Relaxed crystal structures

Ag2ZnSnTe4 (I-4), relaxed in HSE06+D3:
{"group": "I-4", "cell": {"a": 6.329, "c": 12.228}, "sites": [["Ag", "2a", 0, 0, 0], ["Ag", "2c", 0, 0.5, 0.25], ["Zn", "2d", 0, 0.5, 0.75], ["Sn", "2b", 0, 0, 0.5], ["Te", "8g", 0.2589, 0.2424, 0.13]]}

Cs2SnTe3 (C2/m), relaxed in HSE06+D3:
{"group": "C2/m", "cell": {"a": 14.697, "b": 7.763, "c": 10.808, "beta": 121.12}, "sites": [["Cs", "4i", 0.3006, 0.5, 0.1659], ["Cs", "4i", 0.0993, 0.5, 0.3771], ["Sn", "4i", 0.1191, 0, 0.1922], ["Te", "4i", 0.3145, 0, 0.2323], ["Te", "4i", 0.0974, 0, 0.4236], ["Te", "4g", 0, 0.2653, 0]]}

Cs2Sn2Te5 (I-42m), relaxed in HSE06+D3:
{"group": "I-42m", "cell": {"a": 12.411, "c": 10.609}, "sites": [["Cs", "8f", 0.2846, 0, 0], ["Sn", "8i", 0.1256, 0.1256, 0.3545], ["Te", "4e", 0, 0, 0.1949], ["Te", "8g", 0.2567, 0, 0.5], ["Te", "8i", 0.2471, 0.2471, 0.7229]]}

Cs8PbSn3Te12 (C2), relaxed in HSE06+D3:
{"group": "C2", "cell": {"a": 8.945, "b": 23.965, "c": 8.978, "beta": 90.23}, "sites": [["Cs", "2a", 0, 0, 0], ["Cs", "2a", 0, 0.149, 0], ["Cs", "2a", 0, 0.3072, 0], ["Cs", "2a", 0, 0.8413, 0], ["Cs", "2b", 0, 0.341, 0.5], ["Cs", "2b", 0, 0.5, 0.5], ["Cs", "2b", 0, 0.6491, 0.5], ["Cs", "2b", 0, 0.8072, 0.5], ["Pb", "2a", 0, 0.492, 0], ["Sn", "2a", 0, 0.6564, 0], ["Sn", "2b", 0, 0.1551, 0.5], ["Sn", "2b", 0, 0.9927, 0.5], ["Te", "4c", 0.1601, 0.074, 0.3396], ["Te", "4c", 0.1638, 0.5769, 0.164], ["Te", "4c", 0.18, 0.2175, 0.6799], ["Te", "4c", 0.1796, 0.7186, 0.8204], ["Te", "4c", 0.1803, 0.9305, 0.6801], ["Te", "4c", 0.1859, 0.4281, 0.814]]}

Rb8PbSn3Te12 (C2), relaxed in HSE06+D3:
{"group": "C2", "cell": {"a": 8.638, "b": 23.183, "c": 8.671, "beta": 90.12}, "sites": [["Rb", "2a", 0, 0, 0], ["Rb", "2a", 0, 0.1511, 0], ["Rb", "2a", 0, 0.309, 0], ["Rb", "2a", 0, 0.8416, 0], ["Rb", "2b", 0, 0.3414, 0.5], ["Rb", "2b", 0, 0.5, 0.5], ["Rb", "2b", 0, 0.651, 0.5], ["Rb", "2b", 0, 0.8089, 0.5], ["Pb", "2a", 0, 0.4906, 0], ["Sn", "2a", 0, 0.6597, 0], ["Sn", "2b", 0, 0.1585, 0.5], ["Sn", "2b", 0, 0.9913, 0.5], ["Te", "4c", 0.1661, 0.075, 0.3335], ["Te", "4c", 0.1696, 0.578, 0.1698], ["Te", "4c", 0.1866, 0.2226, 0.6864], ["Te", "4c", 0.1868, 0.7234, 0.8133], ["Te", "4c", 0.1872, 0.9275, 0.6869], ["Te", "4c", 0.1932, 0.4252, 0.8068]]}

Cs8PbSn3Te12 (P1), relaxed in HSE06+D3:
{"group": "P1", "cell": {"a": 15.485, "b": 8.385, "c": 9.976, "alpha": 70.5, "beta": 71.18, "gamma": 60.67}, "sites": [["Cs", "1a", 0.0446, 0.189, 0.1261], ["Cs", "1a", 0.5434, 0.1922, 0.1255], ["Cs", "1a", 0.9683, 0.8214, 0.8964], ["Cs", "1a", 0.4698, 0.8215, 0.89], ["Cs", "1a", 0.1821, 0.5533, 0.3413], ["Cs", "1a", 0.6807, 0.5591, 0.3387], ["Cs", "1a", 0.8278, 0.4538, 0.6823], ["Cs", "1a", 0.3318, 0.4523, 0.6742], ["Pb", "1a", 0.1928, 0.0583, 0.703], ["Sn", "1a", 0.6935, 0.0596, 0.6984], ["Sn", "1a", 0.82, 0.9498, 0.3232], ["Sn", "1a", 0.3186, 0.9538, 0.3181], ["Te", "1a", 0.069, 0.4226, 0.7289], ["Te", "1a", 0.5731, 0.4124, 0.7283], ["Te", "1a", 0.9381, 0.5966, 0.293], ["Te", "1a", 0.4387, 0.6017, 0.2854], ["Te", "1a", 0.1344, 0.9713, 0.4946], ["Te", "1a", 0.6343, 0.9744, 0.5009], ["Te", "1a", 0.879, 0.0358, 0.5207], ["Te", "1a", 0.3818, 0.0366, 0.5122], ["Te", "1a", 0.2241, 0.7625, 0.9398], ["Te", "1a", 0.7203, 0.7821, 0.9355], ["Te", "1a", 0.7935, 0.2282, 0.0864], ["Te", "1a", 0.2921, 0.2324, 0.08]]}

Cs8PbSn3Te12 (P2/m), relaxed in HSE06+D3:
{"group": "P2/m", "cell": {"a": 8.954, "b": 23.963, "c": 8.973, "beta": 90.22}, "sites": [["Cs", "2i", 0, 0.4257, 0], ["Cs", "2i", 0, 0.2676, 0], ["Cs", "2j", 0.5, 0.0747, 0], ["Cs", "2j", 0.5, 0.2335, 0], ["Cs", "2k", 0, 0.0747, 0.5], ["Cs", "2k", 0, 0.2335, 0.5], ["Cs", "2l", 0.5, 0.4257, 0.5], ["Cs", "2l", 0.5, 0.2673, 0.5], ["Pb", "2i", 0, 0.0829, 0], ["Sn", "2j", 0.5, 0.4187, 0], ["Sn", "2k", 0, 0.4187, 0.5], ["Sn", "2l", 0.5, 0.0812, 0.5], ["Te", "2m", 0.1669, 0, 0.1672], ["Te", "2m", 0.6601, 0, 0.3397], ["Te", "2n", 0.6608, 0.5, 0.1609], ["Te", "2n", 0.1601, 0.5, 0.3396], ["Te", "4o", 0.1861, 0.1467, 0.814], ["Te", "4o", 0.6794, 0.3563, 0.8206], ["Te", "4o", 0.1802, 0.3565, 0.6799], ["Te", "4o", 0.6801, 0.1435, 0.68]]}
